Relaxed structures from a DFT study of F on O's site in a stack of amorphous SiO2 between Mo(110) electrodes with 1.8 more O per nm²

They can include metastable forms and reference structures, such as a clean host or a free molecule. Learned potentials proposed many of the starting structures, and made any amorphous part.

A periodic cell (FMo80O87Si42), relaxed in r2SCAN:
210
Lattice="10.3305 0 0 -0.961 10.8722 0 0.6395 -0.0669 28.3016" pbc="T T T"
Mo 0.245 2.434 0.03
Mo 0.136 5.125 0.011
Mo 2.961 1.705 0.111
Mo 8.005 3.078 0.081
Mo 5.341 3.743 0.089
Mo 2.788 4.262 0.084
Mo 7.754 5.849 0.142
Mo 5.125 6.418 0.076
Mo 2.454 7.168 0.092
Mo -0.088 7.756 0.126
Mo 7.377 8.539 0.085
Mo -0.447 10.672 0.08
Mo 8.161 0.443 0.164
Mo 2.112 9.846 0.206
Mo 3.887 5.435 2.228
Mo 8.914 6.771 2.245
Mo 6.241 7.483 2.225
Mo 8.683 9.495 2.228
Mo 6.02 10.226 2.233
Mo 3.432 10.844 2.203
Mo 1.68 0.704 2.309
Mo 9.377 1.359 2.253
Mo 6.737 2.071 2.28
Mo 4.148 2.699 2.28
Mo 1.461 3.397 2.258
Mo 9.149 4.073 2.27
Mo 6.523 4.752 2.265
Mo 1.228 6.097 2.288
Mo 3.638 8.14 2.261
Mo 0.99 8.845 2.274
Mo 8.194 0.349 4.485
Mo 5.559 1.021 4.507
Mo 2.905 1.682 4.499
Mo 0.24 2.407 4.542
Mo 7.972 3.046 4.502
Mo 5.309 3.735 4.52
Mo 2.672 4.399 4.507
Mo 0.026 5.09 4.519
Mo 7.712 5.761 4.505
Mo 5.067 6.445 4.478
Mo 2.443 7.113 4.487
Mo -0.222 7.809 4.488
Mo 7.465 8.492 4.463
Mo 4.838 9.159 4.479
Mo 2.194 9.845 4.495
Mo -0.471 10.557 4.505
Mo 4.363 -0.009 6.674
Mo 1.653 0.701 6.746
Mo 6.506 4.705 6.726
Mo 8.897 6.809 6.702
Mo 6.301 7.461 6.701
Mo 3.635 8.11 6.717
Mo 1.005 8.838 6.663
Mo 8.666 9.535 6.732
Mo 6.028 10.157 6.702
Mo 9.351 1.371 6.827
Mo 6.726 2.011 6.779
Mo 4.071 2.701 6.773
Mo 1.439 3.369 6.752
Mo 9.114 4.071 6.832
Mo 3.836 5.418 6.75
Mo 1.209 6.091 6.753
Mo 0.004 5.1 8.849
Mo 5.147 6.409 8.789
Mo 4.822 9.236 8.833
Mo 2.192 9.863 8.774
Mo 8.191 0.378 8.902
Mo 5.668 0.94 8.883
Mo 2.923 1.609 8.864
Mo -0.266 7.829 8.857
Mo -0.414 10.366 8.921
Mo 2.513 4.363 8.992
Mo 2.46 7.256 8.97
Mo 7.353 8.532 8.959
Mo 5.298 3.805 9.051
Mo 7.649 5.741 9.081
Mo 0.221 2.438 9.157
Mo 7.933 3.216 9.219
O 1.944 2.719 10.166
F 4.577 1.985 10.341
O 9.38 6.33 10.339
O 9.761 0.486 10.419
O 4.04 6.994 10.492
Si 1.119 8.732 10.799
Si 4.183 5.383 10.91
O 7.079 8.305 10.889
O 9.368 3.124 11.005
Si 6.595 4.498 11.232
O 2.602 5.039 11.281
O 1.66 9.918 11.794
Si 9.807 6.554 11.927
O 0.622 7.676 11.977
Si 9.673 0.387 12.069
O 5.287 5.139 12.097
O 0.183 5.174 12.426
Si 7.594 8.427 12.399
O 7.445 3.893 12.527
O 8.543 9.736 12.543
O 0.734 0.931 12.639
O 8.487 1.346 12.627
Si 8.785 2.972 12.569
Si 1.742 4.709 12.615
O 8.498 7.085 12.73
O 3.991 9.801 12.88
O 1.976 3.172 13.007
Si 2.425 10.104 13.193
O 6.372 8.625 13.435
Si 1.766 1.68 13.606
O 3.106 0.772 13.672
O 2.399 5.64 13.739
Si 5.076 9.377 14.016
O 9.516 3.268 14.059
O 1.956 9.087 14.389
O 5.4 10.787 14.736
O 4.355 8.352 15.04
O 1.144 1.885 15.095
O 5.501 2.486 15.277
Si 2.377 5.354 15.329
Si 0.117 3.117 15.429
Si 2.823 8.348 15.565
O 1.044 4.463 15.672
O 3.77 4.591 15.663
Si 6.257 1.117 15.779
O 2.321 6.85 15.957
O 7.764 1.442 16.207
Si 4.965 3.685 16.252
O 6.292 4.529 16.724
O 9.722 2.771 16.874
O 2.747 9.24 16.908
O 5.499 0.659 17.136
O 5.214 6.842 17.317
Si 8.712 1.614 17.486
O 4.329 3.006 17.581
O 0.355 9.774 17.747
O 9.469 0.23 17.817
Si 6.387 5.751 17.782
O 7.932 6.225 18.025
Si 1.91 10.021 18.027
O 3.134 0.743 18.125
Si 4.544 1.514 18.134
Si 9.39 10.063 18.657
Si 4.454 6.664 18.777
O 8.675 8.62 18.843
O 7.834 1.853 18.876
O 2.883 6.234 18.875
O 0.168 6.648 19.084
Si 8.895 7.032 19.093
O 5.564 5.503 19.214
O 4.711 8.043 19.542
O 2.308 9.453 19.466
O 5.274 1.585 19.577
Si 1.578 6.327 19.878
Si 6.795 1.171 19.964
O 5.866 10.41 20
O 9.808 10.71 20.096
O 8.327 6.696 20.566
O 1.4 4.942 20.703
Si 5.222 9.074 20.658
O 1.966 7.435 20.998
Si 2.361 9.008 21.002
O 7.078 1.662 21.484
O 6.398 8.365 21.505
O 3.867 9.339 21.545
Si -0.175 10.539 21.677
Si 7.354 7.08 21.78
O 1.227 9.758 21.862
Si 1.275 4.381 22.211
O 6.455 5.819 22.184
O 10.278 3.442 22.328
O 8.872 9.766 22.297
O 1.005 1.047 22.485
O 2.524 3.392 22.618
Si 7.389 1.542 23.06
O 8.227 7.428 23.099
Si 10.341 2.083 23.23
O 8.956 1.253 23.295
O 4.894 4.189 23.258
O 1.243 5.597 23.292
Si 5.769 5.491 23.596
Si 8.404 8.945 23.604
O 7.204 2.966 23.773
O 6.485 0.451 23.852
Si 3.564 3.524 23.852
O 4.836 6.684 24.121
O 7.068 9.366 24.419
O 9.671 9.027 24.615
O 3.982 2.237 24.75
O 0.438 2.543 24.731
O 4.357 9.098 24.743
O 6.849 5.232 24.8
Si 1.762 5.639 24.849
O 2.947 4.546 24.938
Si 5.664 10.072 24.888
O 2.444 7.122 25.107
Si 7.23 3.713 25.187
Si 4.03 7.571 25.194
O 0.471 5.062 25.718
O 8.638 3.546 25.987
O 6.051 3.105 26.146
Si 10.354 3.441 26.066
Si 9.761 8.959 26.193
Si 4.504 2.361 26.325
O 5.714 10.453 26.474
O 4.592 7.418 26.754
O 0.902 9.242 26.834
O 9.263 7.543 26.874
O 8.82 10.06 26.985
O 2.476 5.524 27.261
Mo 5.519 9.068 28.165
Mo 6.155 0.838 28.26

A periodic cell (FMo80O87Si42), relaxed in r2SCAN:
210
Lattice="10.3305 0 0 -0.961 10.8722 0 0.6395 -0.0669 28.3016" pbc="T T T"
Mo 0.273 2.473 0.015
Mo 0.153 5.167 0
Mo 8.195 0.489 0.15
Mo 2.98 1.749 0.112
Mo 8.028 3.129 0.069
Mo 5.356 3.796 0.072
Mo 2.81 4.326 0.077
Mo 7.787 5.902 0.126
Mo 5.148 6.465 0.059
Mo 2.49 7.215 0.081
Mo -0.051 7.817 0.106
Mo 7.395 8.586 0.074
Mo -0.417 10.703 0.062
Mo 2.149 9.895 0.201
Mo 4.423 0.017 2.195
Mo 9.413 1.407 2.236
Mo 1.488 3.448 2.241
Mo 6.55 4.807 2.245
Mo 3.913 5.483 2.215
Mo 8.942 6.827 2.228
Mo 6.27 7.538 2.213
Mo 8.719 9.551 2.211
Mo 6.052 10.277 2.219
Mo 1.714 0.749 2.296
Mo 6.77 2.119 2.26
Mo 4.183 2.751 2.266
Mo 9.18 4.124 2.254
Mo 1.255 6.152 2.273
Mo 3.669 8.191 2.259
Mo 1.015 8.89 2.264
Mo 8.231 0.402 4.476
Mo 5.601 1.072 4.486
Mo 2.943 1.733 4.477
Mo 0.288 2.449 4.515
Mo 8.008 3.103 4.473
Mo 5.346 3.787 4.493
Mo 2.711 4.454 4.48
Mo 0.064 5.154 4.495
Mo 7.745 5.826 4.47
Mo 5.102 6.498 4.482
Mo 2.477 7.176 4.479
Mo -0.177 7.871 4.479
Mo 7.501 8.553 4.457
Mo 4.87 9.219 4.466
Mo 2.233 9.906 4.497
Mo -0.434 10.609 4.496
Mo 4.404 0.025 6.653
Mo 4.146 2.752 6.746
Mo 1.503 3.44 6.71
Mo 9.161 4.141 6.75
Mo 6.564 4.757 6.717
Mo 3.891 5.495 6.725
Mo 1.262 6.158 6.741
Mo 8.924 6.863 6.688
Mo 6.319 7.534 6.667
Mo 3.677 8.176 6.732
Mo 1.048 8.887 6.68
Mo 8.718 9.585 6.736
Mo 6.066 10.228 6.715
Mo 1.724 0.745 6.754
Mo 9.403 1.439 6.782
Mo 6.768 2.072 6.757
Mo 3.06 1.629 8.821
Mo 0.035 5.119 8.817
Mo 7.72 5.891 8.817
Mo 5.168 6.459 8.841
Mo 4.882 9.313 8.792
Mo 2.259 9.926 8.829
Mo 8.265 0.443 8.873
Mo 5.697 1.13 8.94
Mo 0.258 2.573 8.945
Mo 5.313 3.898 8.93
Mo -0.227 7.897 8.86
Mo -0.406 10.408 8.936
Mo 2.627 4.38 8.966
Mo 2.542 7.281 8.993
Mo 7.406 8.552 9.005
Mo 8.043 3.178 9.371
O 1.913 2.689 10.038
O 9.368 6.277 10.308
O 9.653 0.361 10.488
O 6.207 2.717 10.517
O 4.255 6.822 10.686
Si 1.171 8.659 10.831
O 7.143 8.41 10.918
Si 4.317 5.191 10.957
O 8.796 3.296 11.291
O 2.681 4.913 11.258
O 1.609 9.879 11.839
Si 9.8 6.471 11.894
O 0.6 7.613 11.98
Si 9.636 0.292 12.124
Si 6.035 3.126 12.149
O 5.211 4.551 12.203
O 0.218 5.102 12.367
Si 7.613 8.384 12.451
O 0.686 0.949 12.571
Si 1.769 4.644 12.576
F 5.053 1.991 12.659
O 8.474 6.992 12.703
O 8.601 9.653 12.685
O 8.418 1.166 12.755
Si 8.321 2.812 12.787
O 3.924 9.785 12.942
O 1.976 3.116 13.035
Si 2.348 10.053 13.257
O 6.336 8.581 13.434
Si 1.658 1.645 13.628
O 2.403 5.576 13.722
O 2.941 0.675 13.814
Si 5.032 9.318 14.037
O 9.15 3.3 14.168
O 1.898 8.985 14.412
O 5.353 10.71 14.801
O 0.887 1.879 15.041
O 4.313 8.267 15.039
O 5.456 2.427 15.347
Si 2.293 5.282 15.307
Si 10.244 3.133 15.429
O 0.904 4.447 15.595
Si 2.782 8.261 15.577
O 3.654 4.475 15.701
Si 6.21 1.046 15.835
O 2.269 6.766 15.963
O 7.724 1.379 16.231
Si 4.89 3.632 16.302
O 6.211 4.516 16.719
O 9.608 2.805 16.92
O 2.714 9.16 16.92
O 5.47 0.604 17.203
O 5.169 6.835 17.323
Si 8.653 1.6 17.519
O 4.301 2.962 17.651
O 0.32 9.724 17.746
O 9.458 0.243 17.842
Si 6.334 5.735 17.78
O 7.882 6.208 18.019
Si 1.877 9.967 18.024
O 3.087 0.694 18.11
Si 4.497 1.46 18.184
Si 9.364 10.046 18.66
Si 4.411 6.652 18.784
O 8.627 8.61 18.834
O 7.759 1.827 18.893
O 2.84 6.232 18.874
O 0.126 6.636 19.068
Si 8.852 7.021 19.081
O 5.515 5.48 19.211
O 2.287 9.432 19.473
O 5.206 1.521 19.637
O 4.686 8.018 19.563
Si 1.532 6.318 19.872
Si 6.744 1.141 19.997
O 5.84 10.383 20.035
O 9.799 10.688 20.093
O 8.299 6.69 20.559
O 1.364 4.93 20.694
Si 5.191 9.046 20.684
O 1.911 7.421 20.999
Si 2.326 8.988 21.011
O 7.059 1.66 21.496
O 6.367 8.341 21.531
O 3.832 9.306 21.563
Si -0.195 10.534 21.677
Si 7.343 7.068 21.786
O 1.203 9.749 21.873
Si 1.257 4.381 22.208
O 6.463 5.796 22.189
O 10.261 3.443 22.332
O 8.842 9.771 22.286
O 0.986 1.046 22.477
O 2.51 3.396 22.613
Si 7.381 1.553 23.07
O 8.225 7.426 23.096
Si 10.332 2.084 23.233
O 8.947 1.256 23.309
O 4.882 4.193 23.252
O 1.235 5.603 23.283
Si 5.76 5.49 23.597
Si 8.39 8.946 23.598
O 7.205 2.986 23.767
Si 3.552 3.53 23.846
O 6.473 0.467 23.858
O 4.835 6.698 24.103
O 7.056 9.368 24.412
O 9.664 9.042 24.598
O 3.978 2.248 24.744
O 0.444 2.551 24.728
O 4.35 9.116 24.731
O 6.83 5.239 24.811
Si 1.761 5.655 24.838
O 2.94 4.557 24.93
Si 5.658 10.083 24.883
O 2.446 7.138 25.082
Si 7.235 3.723 25.187
Si 4.032 7.586 25.178
O 0.473 5.081 25.712
O 8.648 3.564 25.976
O 6.063 3.095 26.143
Si 10.365 3.457 26.06
Si 9.768 8.989 26.176
Si 4.503 2.375 26.317
O 5.718 10.476 26.464
O 4.606 7.443 26.733
O 0.915 9.269 26.8
O 9.272 7.577 26.868
O 8.84 10.102 26.964
O 2.483 5.58 27.248
Mo 6.19 0.885 28.247
Mo 5.54 9.121 28.154

A periodic cell (Mo80O88Si42), relaxed in r2SCAN:
210
Lattice="10.3305 0 0 -0.961 10.8722 0 0.6395 -0.0669 28.3016" pbc="T T T"
Mo 0.264 2.483 0.038
Mo 0.148 5.177 0.03
Mo 2.976 1.762 0.131
Mo 8.024 3.147 0.091
Mo 5.36 3.809 0.097
Mo 2.804 4.33 0.104
Mo 7.788 5.928 0.14
Mo 5.144 6.475 0.094
Mo 2.48 7.229 0.108
Mo -0.045 7.841 0.138
Mo 7.385 8.605 0.106
Mo -0.423 10.715 0.088
Mo 8.184 0.503 0.175
Mo 2.145 9.917 0.233
Mo 4.414 0.031 2.226
Mo 3.909 5.492 2.24
Mo 6.263 7.547 2.244
Mo 8.705 9.569 2.244
Mo 1.704 0.761 2.323
Mo 9.402 1.421 2.269
Mo 6.765 2.132 2.294
Mo 4.176 2.759 2.296
Mo 1.485 3.456 2.269
Mo 9.173 4.138 2.275
Mo 6.545 4.814 2.279
Mo 1.251 6.159 2.302
Mo 8.929 6.84 2.255
Mo 3.66 8.207 2.289
Mo 1.004 8.899 2.295
Mo 6.044 10.291 2.251
Mo 8.22 0.418 4.514
Mo 5.597 1.084 4.527
Mo 2.942 1.745 4.515
Mo 0.275 2.461 4.546
Mo 7.995 3.11 4.513
Mo 5.34 3.801 4.518
Mo 2.711 4.46 4.518
Mo 0.053 5.163 4.518
Mo 7.741 5.835 4.496
Mo 5.096 6.514 4.502
Mo 2.477 7.18 4.503
Mo -0.185 7.89 4.504
Mo 7.487 8.576 4.493
Mo 4.859 9.236 4.497
Mo 2.221 9.919 4.525
Mo -0.444 10.627 4.522
Mo 4.396 0.03 6.686
Mo 1.49 3.44 6.728
Mo 6.548 4.795 6.728
Mo 8.918 6.878 6.703
Mo 6.306 7.546 6.689
Mo 1.04 8.892 6.692
Mo 1.699 0.756 6.793
Mo 9.381 1.456 6.846
Mo 6.747 2.108 6.79
Mo 4.148 2.729 6.796
Mo 9.158 4.148 6.789
Mo 3.888 5.488 6.759
Mo 1.25 6.166 6.755
Mo 3.676 8.18 6.754
Mo 8.701 9.6 6.779
Mo 6.05 10.267 6.784
Mo 0.038 5.132 8.833
Mo 7.717 5.957 8.849
Mo 4.851 9.307 8.83
Mo 2.239 9.922 8.837
Mo 8.176 0.543 8.939
Mo 3.041 1.624 8.854
Mo 2.593 4.395 8.941
Mo 5.165 6.5 8.887
Mo -0.218 7.903 8.882
Mo -0.409 10.396 8.949
Mo 0.263 2.585 9.024
Mo 5.47 3.939 8.958
Mo 2.525 7.274 8.993
Mo 7.382 8.538 9.058
Mo 5.606 1.122 9.212
Mo 8.035 3.168 9.282
O 1.951 2.703 10.075
O 9.366 6.289 10.316
O 9.658 0.267 10.48
O 4.263 6.798 10.732
Si 1.196 8.578 10.847
Si 4.182 5.159 10.923
O 7.13 8.47 10.968
O 5.353 1.692 11.125
O 9.071 3.079 11.137
O 2.506 5.019 11.148
Si 5.919 3.204 11.466
O 1.718 9.823 11.77
Si 9.778 6.461 11.915
O 0.59 7.592 12.024
Si 9.741 0.204 12.118
O 4.827 4.291 12.147
O 0.153 5.08 12.385
O 0.808 0.856 12.526
Si 1.721 4.648 12.527
Si 7.645 8.375 12.486
Si 8.566 2.716 12.677
O 7.026 3.208 12.686
O 8.447 6.953 12.709
O 8.717 9.574 12.695
O 8.55 1.079 12.759
O 1.972 3.115 12.927
O 4.032 9.746 12.887
Si 2.466 10.068 13.176
Si 1.775 1.632 13.538
O 6.419 8.588 13.513
O 3.122 0.734 13.643
O 2.395 5.572 13.654
Si 5.09 9.326 14.047
O 9.357 3.199 14.073
O 1.967 9.063 14.368
O 5.377 10.735 14.783
O 1.08 1.838 14.996
O 4.347 8.291 15.045
Si 2.333 5.299 15.247
O 5.445 2.434 15.293
Si 10.386 3.061 15.375
Si 2.805 8.295 15.544
O 0.985 4.413 15.566
O 3.712 4.536 15.641
Si 6.224 1.083 15.8
O 2.275 6.794 15.884
O 7.729 1.439 16.211
Si 4.911 3.648 16.248
O 6.237 4.504 16.713
O 9.721 2.723 16.853
O 2.713 9.174 16.899
O 5.487 0.63 17.17
O 5.187 6.826 17.318
Si 8.693 1.59 17.48
O 4.287 2.978 17.588
O 0.332 9.748 17.744
O 9.438 0.199 17.807
Si 6.349 5.721 17.776
O 7.897 6.192 18.026
Si 1.892 9.98 18.015
O 3.119 0.702 18.122
Si 4.52 1.491 18.15
Si 9.365 10.039 18.649
Si 4.43 6.652 18.78
O 8.648 8.595 18.83
O 7.822 1.838 18.876
O 2.854 6.24 18.875
O 0.138 6.625 19.084
Si 8.863 7.008 19.087
O 5.527 5.477 19.209
O 2.294 9.416 19.455
O 5.254 1.582 19.591
O 4.707 8.024 19.552
Si 1.552 6.321 19.88
Si 6.779 1.168 19.967
O 5.843 10.406 20.007
O 9.777 10.692 20.088
O 8.299 6.691 20.565
O 1.392 4.936 20.709
Si 5.202 9.068 20.663
O 1.927 7.428 21.006
Si 2.336 8.997 20.999
O 7.079 1.664 21.484
O 6.381 8.372 21.517
O 3.842 9.327 21.544
Si -0.195 10.544 21.67
Si 7.338 7.085 21.783
O 1.21 9.766 21.851
Si 1.272 4.391 22.223
O 6.439 5.827 22.193
O 10.271 3.458 22.345
O 8.858 9.778 22.308
O 0.988 1.059 22.469
O 2.518 3.401 22.639
Si 7.386 1.557 23.062
O 8.217 7.435 23.098
Si 10.338 2.093 23.237
O 8.951 1.268 23.312
O 4.887 4.207 23.278
O 1.248 5.612 23.299
Si 5.766 5.507 23.611
Si 8.39 8.95 23.61
O 7.2 2.982 23.775
O 6.479 0.469 23.854
Si 3.559 3.54 23.871
O 4.843 6.706 24.143
O 7.056 9.375 24.426
O 9.652 9.022 24.627
O 0.447 2.554 24.738
O 3.986 2.256 24.768
O 6.854 5.247 24.808
O 4.349 9.125 24.752
Si 1.765 5.662 24.855
Si 5.659 10.094 24.893
O 2.944 4.563 24.958
O 2.447 7.144 25.111
Si 7.24 3.728 25.189
Si 4.032 7.598 25.206
O 0.476 5.085 25.728
O 8.65 3.564 25.986
Si 10.367 3.46 26.07
O 6.064 3.123 26.16
Si 9.746 8.983 26.205
Si 4.514 2.385 26.338
O 5.716 10.488 26.476
O 4.6 7.461 26.767
O 0.893 9.271 26.824
O 9.254 7.574 26.912
O 8.818 10.099 26.99
O 2.483 5.589 27.28
Mo 5.528 9.138 28.177
Mo 6.189 0.895 28.268
